Relaxed structures from a DFT study of these cases:
- an O vacancy near the interface of amorphous SiO2 on amorphous InGaZnO4 (model 2)
- an O vacancy with added NH near the interface of amorphous SiO2 on amorphous InGaZnO4 (model 2)

They can include metastable forms and reference structures, such as a clean host or a free molecule. Learned potentials proposed many of the starting structures, and made any amorphous part.

A periodic cell (Ga20HIn20NO149Si35Zn20, charge +3, net moment 1 μB), relaxed in r2SCAN:
246
Lattice="11 0 0 0 11 0 0 0 26.7144" pbc="T T T"
O 4.712 3.23 0.021
O 3.461 9.129 0.036
In 8.398 5.911 0.102
Zn 9 1.215 0.223
O 6.977 1.554 0.205
Zn 10.717 3.576 0.593
O 7.196 4.062 0.589
O 6.617 6.981 0.702
Zn 5.841 0.233 0.879
O 6.734 9.545 0.883
O 9.713 10.575 0.953
Ga 2.514 10.547 1.056
Zn 2.676 7.621 1.173
O 9.694 7.818 1.218
Zn 2.349 2.568 1.721
O 3.909 6.289 1.718
O 4.2 0.073 1.752
O 9.574 2.467 1.847
O 1.456 9.184 1.799
O 1.025 4.111 2.01
O 1.592 0.863 2.146
O 9.072 5.386 2.098
In 8.455 9.256 2.182
Zn 10.698 6.619 2.31
Zn 10.555 0.725 2.404
In 7.88 3.502 2.559
In 5.694 6.699 2.569
O 1.435 6.854 3.006
O 3.446 3.318 3.071
In 2.781 5.262 3.165
O 6.606 2.065 3.373
O 7.437 7.694 3.412
Ga 4.556 10.288 3.407
O 8.945 10.82 3.5
Ga 1.662 8.616 3.605
In 0.005 3.563 3.722
O 6.739 5.125 3.651
O 3.561 8.766 3.721
Ga 8.476 6.057 3.806
O 6.343 10.228 3.783
Zn 4.82 2.414 4.015
Zn 1.917 0.825 4.189
Ga 7.397 0.689 4.326
O 0.17 1.63 4.303
O 9.136 4.122 4.394
O 10.01 6.856 4.423
O 3.845 0.64 4.456
O 4.415 6.255 4.464
O 0.941 10.003 4.625
Zn 10.079 0.082 5.121
O 1.507 4.639 5.092
Zn 6.889 8.72 5.082
Ga 5.739 5.174 5.321
Ga 3.738 7.709 5.482
O 8.596 1.342 5.619
O 1.837 7.778 5.596
O 4.599 3.644 5.651
In 0.282 6.346 5.982
O 5.018 9.017 6.004
Ga 2.765 3.606 6.088
O 6.69 6.821 6.124
O 8.307 9.602 6.089
O 6.12 1.019 6.286
O 2.405 1.785 6.334
In 8.958 3.258 6.34
O 7.038 4.307 6.443
In 4.275 0.079 6.457
Ga 1.125 9.475 6.452
O 10.956 10.934 6.93
O 9.585 5.371 7.045
Zn 7.796 0.442 7.233
Zn 6.055 2.762 7.207
O 4.016 6.668 7.156
Ga 0.846 1.482 7.334
O 10.812 2.989 7.317
Ga 7.805 5.902 7.267
O 2.692 9.9 7.302
Zn 5.605 7.788 7.493
O 10.932 8.323 7.476
Ga 9.161 8.944 7.519
O 2.773 4.055 7.887
O 8.008 2.345 8.151
O 1.074 6.109 8.249
Zn 10.901 4.546 8.398
Ga 2.947 5.852 8.365
O 8.387 7.509 8.422
O 4.406 0.608 8.573
O 8.469 10.251 8.73
Zn 3.286 2.363 8.771
O 1.548 1.464 9.049
O 5.338 3.096 9.017
O 7.142 5.479 9.001
O 5.507 8.768 9.077
Ga 0.697 7.807 9.222
In 3.6 9.677 9.15
O 2.633 7.723 9.644
Ga 8.584 2.766 9.82
Ga 5.731 4.694 9.809
Ga 8.709 6.261 9.839
Zn 9.978 10.733 9.888
O 9.516 4.495 10.019
O 3.961 5.442 10.043
O 0.524 9.552 10.022
In 7.232 9.091 10.135
In 5.354 1.282 10.307
O 9.956 1.641 10.334
Ga 0.727 2.152 10.515
O 10.501 6.99 10.463
O 3.572 2.372 10.915
O 1.282 3.902 10.909
O 7.278 2.164 11.084
O 3.554 10.595 11.054
Ga 3.547 7.122 11.229
O 7.967 7.29 11.214
Ga 3.145 4.183 11.322
Zn 0.008 5.244 11.318
O 6.214 10.602 11.344
O 8.889 9.902 11.432
O 6.259 4.823 11.572
In 1.588 10.16 11.7
O 5.234 7.732 11.813
O 1.091 1.2 12.022
O 2.702 5.801 12.327
In 9.651 8.168 12.328
In 7.817 0.529 12.393
O 2.746 8.43 12.399
Zn 6.125 3.295 12.641
In 4.611 9.6 12.594
In 6.691 6.485 12.733
O 4.12 3.635 12.958
O 10.839 6.346 12.992
In 2.736 1.857 13.097
O 0.352 9.155 13.32
Zn 1.548 7.302 13.42
O 9.21 3.9 13.487
O 6.376 1.737 13.639
H 10.49 5.923 13.787
O 2.319 10.834 13.825
N 7.998 4.587 13.932
O 8.31 7.397 13.882
O 8.547 10.948 14.158
In 3.475 5.129 14.259
O 5.383 10.418 14.257
O 5.34 6.292 14.408
Si 1.084 10.069 14.545
O 2.18 3.249 14.688
Si 5.599 0.894 14.811
O 4.115 1.618 15.048
O 10.97 0.009 15.215
Si 9.008 3.864 15.154
O 2.221 6.574 15.156
Si 9.417 10.559 15.423
Si 8.259 7.807 15.473
Si 5.398 7.268 15.744
O 4.128 8.258 15.724
O 9.364 8.948 15.675
O 1.608 9.036 15.662
O 8.431 2.568 15.797
Si 3.174 2.706 15.849
O 6.713 8.187 15.76
O 10.065 4.692 16.025
Si 2.605 7.863 16.12
O 6.357 1.032 16.233
O 4.133 4.035 16.164
O 8.555 6.616 16.517
O 8.841 0.214 16.783
Si 7.81 1.431 16.818
O 5.282 6.252 16.996
O 2.45 2.126 17.114
Si 9.484 5.58 17.331
Si 4.851 4.776 17.475
O 2.508 7.614 17.686
O 6.126 3.932 17.904
O 8.615 4.559 18.197
O 0.453 0.875 18.302
O 7.769 2.042 18.294
O 10.561 6.304 18.253
Si 1.743 1.855 18.543
O 3.74 4.798 18.612
Si 7.466 3.564 18.747
O 1.263 3.25 19.195
Si 2.597 7.963 19.277
O 9.835 9.786 19.309
O 2.865 1.119 19.447
O 3.049 9.48 19.545
Si 10.748 0.119 19.566
Si 10.877 6.624 19.845
O 1.157 7.595 19.886
O 3.674 7.013 19.987
Si 3.824 5.422 20.126
O 7.348 3.687 20.325
O 9.83 1.192 20.372
Si 2.586 10.803 20.368
O 9.694 7.475 20.547
O 0.989 10.705 20.535
Si 1.23 3.996 20.644
O 0.126 5.191 20.566
O 5.28 5.191 20.704
Si 9.27 9.038 20.679
O 2.659 4.696 20.957
O 7.676 9.102 20.999
Si 6.43 4.383 21.474
Si 9.341 0.653 21.832
O 0.986 2.853 21.757
O 3.266 10.995 21.799
O 7.721 0.595 21.922
O 9.827 10.056 21.868
Si 7.168 10.075 22.227
O 5.726 3.207 22.312
O 7.258 5.433 22.333
O 5.574 9.959 22.255
O 10.001 1.59 22.961
Si 4.338 10.713 22.964
Si 0.442 2.306 23.177
O 9.576 5.038 23.414
O 8.714 7.441 23.355
O 4.905 1.07 23.64
Si 8.204 5.906 23.554
Si 5.251 2.638 23.723
O 7.766 9.782 23.712
O 1.351 1.259 24.04
O 3.674 9.824 24.133
O 3.88 3.368 24.245
O 0.461 3.537 24.208
O 0.905 6.054 24.281
Si 8.797 8.708 24.363
Si 10.744 4.94 24.496
O 6.421 2.943 24.813
O 3.22 7.307 24.817
O 10.249 9.195 24.795
O 7.528 5.685 24.974
Si 3.928 8.701 25.261
Si 2.018 6.389 25.401
O 5.533 8.48 25.378
Si 1.15 1.308 25.659
Si 3.407 3.551 25.772
O 8.099 8.247 25.786
O 2.672 4.973 25.973
O 10.209 4.962 26.052
O 10.737 1.894 26.196
O 2.338 2.371 26.303
O 1.446 10.839 26.262
Si 6.333 3.012 26.428
Si 6.656 8.326 26.503
O 1.274 7.195 26.597
In 10.968 9.064 26.71

A periodic cell (Ga20HIn20NO149Si35Zn20, charge +1, net moment 1 μB), relaxed in r2SCAN:
246
Lattice="11 0 0 0 11 0 0 0 26.7144" pbc="T T T"
O 4.735 3.215 -0.001
In 10.978 9.062 0.023
In 8.402 5.877 0.11
O 3.466 9.108 0.061
Zn 9.018 1.2 0.237
O 6.985 1.523 0.19
Zn 10.721 3.56 0.615
O 7.214 4.031 0.581
O 6.644 6.966 0.718
Zn 5.873 0.224 0.938
O 6.77 9.534 0.891
O 9.736 10.571 0.976
Ga 2.526 10.543 1.079
Zn 2.67 7.602 1.206
O 9.708 7.82 1.247
Zn 2.355 2.569 1.734
O 3.943 6.285 1.72
O 4.221 0.048 1.773
O 9.555 2.444 1.811
O 1.456 9.187 1.813
O 1.029 4.098 2.019
O 9.084 5.372 2.101
O 1.624 0.863 2.159
In 8.473 9.26 2.225
Zn 10.707 6.614 2.343
Zn 10.569 0.742 2.436
In 7.898 3.48 2.581
In 5.72 6.691 2.597
O 3.501 3.333 3.025
O 1.476 6.857 2.967
In 2.824 5.267 3.191
O 6.619 2.039 3.376
O 7.472 7.673 3.437
Ga 4.579 10.272 3.437
O 8.953 10.828 3.523
Ga 1.674 8.61 3.634
O 6.763 5.108 3.661
O 3.574 8.756 3.723
In 0.061 3.603 3.783
Ga 8.504 6.028 3.834
O 6.375 10.21 3.773
Zn 4.832 2.41 4.025
Zn 1.94 0.843 4.251
O 0.173 1.638 4.262
Ga 7.39 0.688 4.4
O 9.159 4.109 4.4
O 10.065 6.799 4.434
O 3.886 0.629 4.483
O 4.448 6.257 4.467
O 0.959 10.013 4.639
Zn 10.1 0.077 5.139
O 1.549 4.661 5.085
Zn 6.918 8.705 5.107
Ga 5.766 5.163 5.347
Ga 3.751 7.704 5.501
O 8.651 1.358 5.633
O 4.612 3.645 5.63
O 1.847 7.779 5.578
O 5.057 9.003 5.99
Ga 2.788 3.621 6.107
In 0.288 6.361 6.082
O 6.708 6.789 6.149
O 8.361 9.579 6.078
O 6.197 0.988 6.247
O 2.381 1.804 6.25
In 9.021 3.275 6.377
O 7.066 4.284 6.447
In 4.341 0.06 6.49
Ga 1.141 9.493 6.48
O -0.001 10.969 6.934
O 9.598 5.361 7.101
O 4.023 6.662 7.144
Zn 6.143 2.722 7.242
Zn 7.886 0.443 7.268
O 10.884 3.049 7.346
Ga 7.807 5.874 7.333
O 2.74 9.881 7.287
Ga 0.885 1.517 7.351
Zn 5.617 7.771 7.509
O 10.941 8.324 7.468
Ga 9.149 8.898 7.545
O 2.802 4.072 7.887
O 8.073 2.336 8.128
O 1.084 6.115 8.238
Ga 2.964 5.876 8.399
O 8.352 7.48 8.435
O 4.474 0.603 8.579
Zn 10.93 4.55 8.563
O 8.494 10.219 8.735
Zn 3.376 2.41 8.806
O 1.653 1.473 9.02
O 5.374 3.08 8.996
O 7.211 5.393 9.056
O 5.517 8.772 9.066
In 3.609 9.695 9.177
Ga 0.707 7.801 9.273
O 2.667 7.706 9.63
Ga 8.64 2.73 9.818
Ga 5.75 4.651 9.858
Ga 8.779 6.243 9.905
Zn 10.02 10.684 9.903
O 3.955 5.43 10.035
O 0.648 9.6 9.967
O 9.552 4.445 10.113
O 10.052 1.611 10.237
In 7.235 9.031 10.179
In 5.363 1.296 10.403
O 10.442 7.098 10.438
Ga 0.817 2.118 10.499
O 3.583 2.418 10.887
O 7.343 2.094 10.992
O 1.231 3.878 10.989
O 3.604 10.614 11.073
Ga 3.605 7.101 11.229
O 7.945 7.235 11.249
O 6.247 10.558 11.343
Ga 3.119 4.189 11.365
O 8.927 9.882 11.419
O 6.123 4.782 11.61
In 1.636 10.139 11.725
O 5.29 7.71 11.8
O 1.136 1.168 12.012
Zn 10.645 4.555 11.952
In 7.852 0.557 12.343
O 2.722 5.817 12.332
In 9.651 8.117 12.319
O 2.782 8.422 12.378
In 4.673 9.568 12.594
In 6.718 6.409 12.836
Zn 6.178 3.476 13.028
O 4.032 3.619 13.026
O 10.791 6.314 13.041
In 2.692 1.865 13.177
Zn 1.521 7.266 13.322
O 0.363 9.128 13.307
O 6.166 1.615 13.422
O 9.746 3.613 13.352
H 10.492 6.046 13.929
O 8.283 7.566 13.906
O 2.304 10.811 13.853
N 7.467 4.668 13.994
O 8.459 10.992 14.144
In 3.411 5.159 14.285
O 5.295 10.365 14.326
O 5.156 6.439 14.403
Si 1.042 10.064 14.539
Si 5.556 0.875 14.744
Si 8.919 3.98 14.676
O 2.123 3.25 14.774
O 10.93 0.059 15.116
O 4.087 1.625 15.059
O 2.147 6.625 15.135
Si 9.378 10.662 15.393
Si 8.172 7.941 15.493
O 8.427 2.757 15.618
O 9.834 4.921 15.716
Si 5.279 7.385 15.738
O 6.603 8.284 15.742
O 1.476 9.071 15.732
O 4.008 8.374 15.782
O 9.271 9.082 15.755
Si 3.174 2.717 15.877
O 6.391 1.151 16.098
Si 2.5 7.897 16.12
O 4.107 4.068 16.179
Si 7.844 1.647 16.636
O 8.424 6.801 16.601
O 8.882 0.429 16.716
O 5.155 6.359 16.994
Si 9.411 5.645 17.134
O 2.529 2.096 17.169
Si 4.805 4.865 17.461
O 2.432 7.574 17.681
O 6.116 4.095 17.886
O 8.645 4.637 18.122
O 10.56 6.293 18.086
O 7.739 2.174 18.156
O 0.48 0.841 18.294
Si 1.761 1.827 18.553
O 3.716 4.814 18.628
Si 7.476 3.677 18.654
O 1.253 3.219 19.183
Si 2.523 7.938 19.257
O 9.811 9.779 19.265
Si 10.732 0.102 19.537
O 2.852 1.102 19.509
O 2.981 9.457 19.529
Si 10.805 6.59 19.686
O 1.074 7.573 19.849
O 3.602 7.016 20.009
Si 3.774 5.426 20.14
O 7.336 3.772 20.248
O 9.808 1.166 20.35
O 9.611 7.433 20.408
Si 2.547 10.765 20.383
O 0.057 5.171 20.452
O 0.949 10.69 20.547
Si 1.172 3.997 20.604
Si 9.233 9 20.609
O 5.214 5.204 20.769
O 2.592 4.702 20.954
O 7.645 9.073 20.973
Si 6.433 4.403 21.436
O 0.922 2.867 21.739
Si 9.337 0.606 21.806
O 9.797 9.999 21.823
O 3.233 10.909 21.819
O 7.717 0.561 21.917
Si 7.167 10.039 22.216
O 5.788 3.195 22.29
O 7.265 5.44 22.318
O 5.572 9.93 22.266
O 10.005 1.526 22.947
Si 4.337 10.691 22.967
Si 0.428 2.284 23.161
O 9.583 5.016 23.41
O 8.748 7.42 23.355
Si 8.214 5.891 23.544
O 4.899 1.075 23.588
Si 5.282 2.634 23.694
O 7.771 9.745 23.7
O 1.357 1.249 24.024
O 3.918 3.377 24.224
O 0.448 3.509 24.201
O 3.705 9.833 24.175
O 0.916 6.028 24.287
Si 8.814 8.688 24.363
Si 10.748 4.918 24.498
O 6.446 2.911 24.799
O 3.224 7.309 24.816
O 10.258 9.189 24.811
O 7.54 5.67 24.966
Si 3.941 8.691 25.291
Si 2.03 6.381 25.404
O 5.544 8.457 25.407
Si 1.171 1.3 25.649
Si 3.433 3.542 25.753
O 8.113 8.222 25.783
O 2.701 4.966 25.959
O 10.214 4.939 26.052
O 10.76 1.881 26.192
O 2.36 2.367 26.275
O 1.476 10.836 26.261
Si 6.354 2.984 26.417
Si 6.681 8.312 26.521
O 1.285 7.184 26.597

A periodic cell (Ga20HIn20NO149Si35Zn20, charge +4), relaxed in r2SCAN:
246
Lattice="11 0 0 0 11 0 0 0 26.7144" pbc="T T T"
O 4.713 3.231 0.036
In 0.007 9.076 0.033
In 8.378 5.877 0.08
O 3.478 9.116 0.065
Zn 9.005 1.241 0.22
O 6.985 1.552 0.215
Zn 10.722 3.586 0.587
O 7.199 4.055 0.59
O 6.63 6.972 0.713
Zn 5.855 0.224 0.875
O 6.767 9.545 0.884
O 9.743 10.62 1.022
Ga 2.545 10.545 1.07
Zn 2.68 7.61 1.19
O 9.72 7.886 1.273
Zn 2.333 2.567 1.706
O 3.923 6.269 1.709
O 4.225 0.072 1.77
O 9.572 2.471 1.83
O 1.472 9.199 1.816
O 1.03 4.105 2.006
O 9.092 5.405 2.078
O 1.621 0.857 2.188
In 8.434 9.258 2.233
Zn 10.706 6.636 2.32
Zn 10.547 0.746 2.46
In 7.886 3.492 2.563
In 5.703 6.681 2.574
O 1.467 6.87 2.965
O 3.414 3.289 3.084
In 2.793 5.258 3.16
O 6.615 2.064 3.398
O 7.45 7.677 3.425
Ga 4.596 10.269 3.415
O 8.979 10.847 3.508
O 6.759 5.112 3.642
Ga 1.685 8.621 3.623
In 0.032 3.589 3.743
O 3.59 8.754 3.716
Ga 8.497 6.044 3.805
O 6.396 10.215 3.781
Zn 4.815 2.398 3.999
O 0.131 1.603 4.212
Zn 1.94 0.86 4.275
Ga 7.357 0.711 4.421
O 9.144 4.112 4.377
O 10.05 6.825 4.408
O 3.893 0.611 4.484
O 4.434 6.234 4.453
O 0.953 10.015 4.639
O 1.52 4.657 5.064
Zn 6.933 8.692 5.106
Zn 10.06 10.988 5.165
Ga 5.759 5.156 5.318
Ga 3.763 7.689 5.477
O 8.655 1.327 5.64
O 4.614 3.619 5.63
O 1.86 7.782 5.569
In 0.296 6.361 6.014
O 5.068 8.986 5.99
O 8.429 9.568 6.022
Ga 2.773 3.609 6.055
O 6.708 6.804 6.124
O 6.208 0.986 6.242
O 2.308 1.801 6.175
In 8.982 3.272 6.34
O 7.054 4.293 6.434
In 4.371 0.015 6.468
Ga 1.162 9.477 6.465
O 10.984 10.94 6.929
O 9.596 5.369 7.034
O 4.029 6.645 7.133
Zn 6.084 2.747 7.202
Zn 7.875 0.482 7.298
Ga 0.856 1.502 7.328
O 10.837 3.013 7.294
Ga 7.819 5.893 7.28
O 2.741 9.895 7.287
Zn 5.612 7.749 7.51
O 10.968 8.321 7.471
Ga 9.187 8.924 7.522
O 2.797 4.034 7.848
O 8.036 2.355 8.145
O 1.094 6.099 8.218
Zn 10.908 4.547 8.421
Ga 2.964 5.832 8.357
O 8.404 7.498 8.414
O 4.462 0.613 8.548
O 8.489 10.232 8.713
Zn 3.344 2.387 8.79
O 1.611 1.472 9.004
O 5.37 3.089 8.991
O 7.158 5.474 9.005
O 5.528 8.787 9.049
Ga 0.727 7.802 9.233
In 3.615 9.69 9.163
O 2.658 7.716 9.623
Ga 8.617 2.758 9.83
Ga 5.743 4.679 9.809
Ga 8.731 6.258 9.851
Zn 9.995 10.713 9.904
O 9.536 4.488 10.009
O 3.967 5.432 10.014
O 0.564 9.559 10.004
In 7.233 9.072 10.155
In 5.378 1.298 10.336
O 10.016 1.633 10.26
O 10.521 6.98 10.449
Ga 0.782 2.15 10.481
O 3.597 2.389 10.881
O 1.306 3.912 10.859
O 7.32 2.152 11.07
O 3.57 10.604 11.052
Ga 3.567 7.111 11.221
O 7.983 7.273 11.226
Ga 3.17 4.18 11.328
Zn 0.029 5.236 11.334
O 6.223 10.593 11.336
O 8.896 9.891 11.422
O 6.208 4.812 11.569
In 1.602 10.159 11.711
O 5.261 7.724 11.788
O 1.128 1.212 11.995
O 2.71 5.795 12.311
In 7.814 0.532 12.392
In 9.639 8.163 12.367
O 2.756 8.422 12.379
In 4.623 9.581 12.587
Zn 6.194 3.388 12.808
In 6.703 6.455 12.76
O 4.114 3.62 12.973
O 10.837 6.333 12.991
In 2.735 1.858 13.131
O 0.351 9.145 13.31
O 9.044 3.943 13.413
Zn 1.547 7.304 13.41
O 6.303 1.688 13.589
H 10.493 5.903 13.788
O 2.298 10.824 13.821
N 7.725 4.532 13.884
O 8.312 7.397 13.909
O 8.522 10.938 14.149
In 3.449 5.125 14.267
O 5.34 10.398 14.269
O 5.289 6.314 14.394
Si 1.063 10.065 14.548
O 2.162 3.255 14.705
Si 5.562 0.875 14.809
O 4.086 1.615 15.057
Si 8.833 3.92 15.071
O 2.191 6.576 15.147
O 10.948 0.019 15.191
Si 9.397 10.576 15.422
Si 8.219 7.836 15.495
Si 5.356 7.293 15.728
O 6.663 8.222 15.719
O 4.083 8.278 15.712
O 1.563 9.034 15.674
O 9.334 8.97 15.688
O 8.375 2.599 15.773
Si 3.156 2.71 15.868
O 9.899 4.782 15.911
Si 2.569 7.864 16.119
O 6.335 1.03 16.217
O 4.113 4.041 16.171
O 8.46 6.689 16.598
O 8.832 0.255 16.77
Si 7.783 1.457 16.799
O 5.245 6.277 16.982
O 2.44 2.117 17.129
Si 9.422 5.603 17.301
Si 4.831 4.801 17.474
O 2.491 7.601 17.682
O 6.115 3.967 17.891
O 8.612 4.551 18.184
O 10.541 6.288 18.213
O 0.437 0.871 18.315
O 7.731 2.051 18.282
Si 1.728 1.849 18.556
O 3.729 4.812 18.619
Si 7.449 3.576 18.731
O 1.246 3.248 19.198
Si 2.564 7.963 19.27
O 9.811 9.788 19.318
O 2.845 1.12 19.472
O 3.014 9.482 19.536
Si 10.729 0.117 19.576
Si 10.846 6.616 19.807
O 1.115 7.6 19.861
O 3.635 7.022 20.002
Si 3.8 5.433 20.134
O 7.326 3.703 20.31
O 9.809 1.182 20.393
Si 2.562 10.794 20.376
O 0.105 5.193 20.549
O 9.66 7.46 20.522
Si 1.211 4.001 20.639
O 0.965 10.704 20.554
O 5.256 5.217 20.723
Si 9.251 9.025 20.678
O 2.64 4.696 20.963
O 7.66 9.088 21.021
Si 6.425 4.41 21.458
O 0.964 2.864 21.763
O 3.245 10.964 21.812
Si 9.337 0.634 21.852
O 9.81 10.03 21.885
O 7.718 0.581 21.969
Si 7.158 10.061 22.247
O 5.744 3.242 22.327
O 7.28 5.468 22.293
O 5.565 9.95 22.286
O 10.01 1.563 22.985
Si 4.327 10.716 22.972
Si 0.443 2.299 23.179
O 9.581 5.017 23.409
O 8.778 7.433 23.385
Si 8.223 5.904 23.52
O 4.89 1.088 23.622
Si 5.251 2.65 23.718
O 7.746 9.747 23.739
O 1.364 1.258 24.048
O 0.464 3.525 24.224
O 3.683 9.847 24.174
O 3.886 3.384 24.256
O 0.904 6.055 24.291
Si 8.805 8.707 24.385
Si 10.751 4.931 24.493
O 6.42 2.935 24.821
O 3.223 7.314 24.834
O 7.517 5.675 24.935
O 10.236 9.248 24.851
Si 3.939 8.703 25.277
Si 2.02 6.394 25.408
O 5.545 8.476 25.398
Si 1.161 1.31 25.661
Si 3.412 3.56 25.779
O 8.119 8.201 25.803
O 2.668 4.977 25.989
O 10.198 4.963 26.047
O 10.748 1.89 26.209
O 2.344 2.375 26.317
O 1.459 10.847 26.29
Si 6.329 3.004 26.431
Si 6.673 8.317 26.514
O 1.274 7.205 26.605

A periodic cell (Ga20HIn20NO149Si35Zn20, charge +2), relaxed in r2SCAN:
246
Lattice="11 0 0 0 11 0 0 0 26.7144" pbc="T T T"
O 4.722 3.222 0.015
O 3.464 9.111 0.049
In 10.974 9.06 0.006
In 8.406 5.897 0.109
Zn 9.011 1.205 0.231
O 6.983 1.54 0.197
Zn 10.722 3.565 0.602
O 7.205 4.047 0.587
O 6.632 6.973 0.709
Zn 5.859 0.227 0.902
O 6.752 9.538 0.885
O 9.726 10.568 0.963
Ga 2.524 10.537 1.067
Zn 2.674 7.603 1.188
O 9.702 7.813 1.226
Zn 2.356 2.559 1.727
O 3.93 6.278 1.714
O 4.216 0.054 1.76
O 9.569 2.45 1.826
O 1.459 9.179 1.806
O 1.034 4.098 2.012
O 9.087 5.373 2.095
O 1.614 0.854 2.153
In 8.466 9.253 2.2
Zn 10.71 6.617 2.323
Zn 10.567 0.726 2.42
In 7.894 3.484 2.565
In 5.71 6.69 2.58
O 1.464 6.851 2.985
O 3.474 3.314 3.052
In 2.807 5.255 3.171
O 6.622 2.042 3.372
O 7.461 7.677 3.421
Ga 4.578 10.272 3.417
O 8.956 10.814 3.512
O 6.758 5.11 3.649
Ga 1.68 8.609 3.618
In 0.039 3.575 3.748
O 3.58 8.751 3.717
Ga 8.498 6.037 3.812
O 6.369 10.208 3.777
Zn 4.835 2.401 4.013
Zn 1.938 0.829 4.219
O 0.177 1.624 4.276
Ga 7.4 0.679 4.364
O 9.152 4.109 4.386
O 10.046 6.826 4.416
O 3.877 0.625 4.465
O 4.44 6.247 4.461
O 0.964 10.003 4.634
Zn 10.099 0.07 5.128
O 1.538 4.641 5.08
Zn 6.916 8.706 5.095
Ga 5.761 5.16 5.326
Ga 3.759 7.699 5.487
O 8.632 1.337 5.625
O 4.617 3.633 5.636
O 1.857 7.777 5.585
In 0.301 6.352 6.013
O 5.045 9.004 5.999
Ga 2.786 3.598 6.085
O 6.71 6.804 6.128
O 8.346 9.585 6.088
O 6.169 0.995 6.259
O 2.404 1.777 6.28
In 8.992 3.254 6.345
O 7.062 4.292 6.435
In 4.316 0.067 6.473
Ga 1.151 9.48 6.467
O 10.987 10.941 6.933
O 9.606 5.359 7.036
O 4.033 6.653 7.143
Zn 6.105 2.737 7.211
Zn 7.847 0.438 7.254
Ga 0.879 1.487 7.339
O 10.861 3.003 7.294
Ga 7.825 5.886 7.28
O 2.728 9.892 7.305
Zn 5.622 7.768 7.499
O 10.958 8.323 7.479
Ga 9.177 8.927 7.536
O 2.791 4.046 7.873
O 8.052 2.338 8.136
O 1.096 6.107 8.225
Zn 10.925 4.54 8.418
Ga 2.967 5.844 8.368
O 8.409 7.485 8.421
O 4.466 0.602 8.582
O 8.489 10.23 8.74
Zn 3.344 2.378 8.792
O 1.611 1.467 9.033
O 5.359 3.089 8.986
O 7.172 5.45 9.004
O 5.533 8.755 9.072
Ga 0.726 7.799 9.241
In 3.634 9.685 9.168
O 2.661 7.723 9.638
Ga 8.627 2.748 9.817
Ga 5.745 4.673 9.813
Ga 8.734 6.247 9.854
Zn 9.998 10.715 9.91
O 9.55 4.479 10.002
O 3.96 5.439 10.021
O 0.558 9.549 10.028
In 7.241 9.063 10.171
O 10.024 1.632 10.279
In 5.39 1.31 10.357
Ga 0.786 2.15 10.505
O 10.527 6.97 10.457
O 3.6 2.39 10.903
O 1.308 3.907 10.9
O 7.332 2.133 11.036
O 3.583 10.595 11.067
Ga 3.59 7.11 11.23
O 7.994 7.261 11.232
Ga 3.183 4.185 11.343
O 6.234 10.581 11.343
Zn 10.994 5.206 11.365
O 8.907 9.896 11.44
O 6.162 4.803 11.562
In 1.621 10.152 11.717
O 5.283 7.709 11.812
O 1.135 1.199 12.014
O 2.713 5.805 12.321
In 7.827 0.555 12.377
In 9.652 8.163 12.359
O 2.771 8.419 12.393
In 4.655 9.573 12.592
In 6.743 6.415 12.789
Zn 6.227 3.433 12.91
O 4.101 3.628 13
O 10.835 6.337 13.002
In 2.754 1.86 13.127
O 0.365 9.146 13.328
O 9.046 3.984 13.36
Zn 1.547 7.299 13.402
O 6.241 1.63 13.521
H 10.463 5.889 13.778
O 2.319 10.823 13.834
N 7.58 4.62 13.909
O 8.316 7.512 13.913
O 8.542 0.025 14.155
In 3.446 5.141 14.27
O 5.315 10.358 14.315
O 5.252 6.355 14.41
Si 1.078 10.074 14.553
O 2.154 3.246 14.72
Si 5.563 0.854 14.788
Si 8.768 4.002 14.975
O 4.096 1.613 15.066
O 10.975 0.049 15.185
O 2.184 6.591 15.159
Si 9.416 10.648 15.42
Si 8.215 7.909 15.5
Si 5.344 7.317 15.743
O 6.648 8.248 15.743
O 1.553 9.053 15.705
O 9.311 9.056 15.731
O 8.332 2.7 15.754
O 4.07 8.3 15.771
Si 3.165 2.709 15.863
O 9.844 4.832 15.868
Si 2.554 7.873 16.135
O 6.358 1.044 16.186
O 4.108 4.051 16.178
O 8.476 6.775 16.615
O 8.88 0.367 16.759
Si 7.792 1.536 16.757
O 5.242 6.293 16.998
O 2.472 2.115 17.14
Si 9.407 5.635 17.261
Si 4.814 4.819 17.476
O 2.462 7.588 17.698
O 6.083 3.984 17.925
O 8.58 4.617 18.178
O 10.555 6.274 18.187
O 0.459 0.858 18.303
O 7.727 2.098 18.259
Si 1.742 1.843 18.55
O 3.705 4.831 18.62
Si 7.444 3.614 18.724
O 1.25 3.236 19.193
Si 2.549 7.951 19.28
O 9.82 9.779 19.291
O 2.852 1.113 19.479
O 3.003 9.471 19.542
Si 10.733 0.11 19.557
Si 10.833 6.599 19.781
O 1.103 7.584 19.878
O 3.625 7.022 20.022
Si 3.788 5.43 20.14
O 7.335 3.726 20.31
O 9.809 1.177 20.365
Si 2.558 10.789 20.38
O 0.088 5.178 20.53
O 9.641 7.449 20.483
O 0.962 10.702 20.549
Si 1.198 3.991 20.632
Si 9.245 9.016 20.647
O 5.24 5.2 20.735
O 2.623 4.694 20.964
O 7.653 9.088 20.987
Si 6.418 4.396 21.468
Si 9.332 0.626 21.823
O 0.954 2.849 21.75
O 9.805 10.024 21.849
O 3.245 10.957 21.812
O 7.713 0.577 21.925
Si 7.161 10.056 22.224
O 5.738 3.203 22.307
O 7.246 5.439 22.339
O 5.566 9.944 22.262
O 10.001 1.551 22.959
Si 4.332 10.701 22.969
Si 0.433 2.288 23.172
O 9.573 5.024 23.413
O 8.73 7.429 23.356
O 4.899 1.068 23.623
Si 8.205 5.898 23.554
Si 5.258 2.633 23.715
O 7.763 9.76 23.707
O 1.355 1.249 24.035
O 3.89 3.368 24.241
O 0.451 3.519 24.203
O 3.684 9.822 24.154
O 0.909 6.036 24.282
Si 8.804 8.698 24.362
Si 10.743 4.925 24.495
O 6.428 2.929 24.808
O 3.221 7.301 24.816
O 10.253 9.194 24.8
O 7.534 5.679 24.977
Si 3.934 8.689 25.275
Si 2.021 6.381 25.401
O 5.538 8.464 25.39
Si 1.162 1.298 25.656
Si 3.416 3.544 25.769
O 8.107 8.236 25.784
O 2.68 4.965 25.971
O 10.213 4.946 26.051
O 10.75 1.883 26.193
O 2.349 2.363 26.294
O 1.462 10.831 26.262
Si 6.343 3 26.425
Si 6.668 8.317 26.51
O 1.278 7.187 26.595
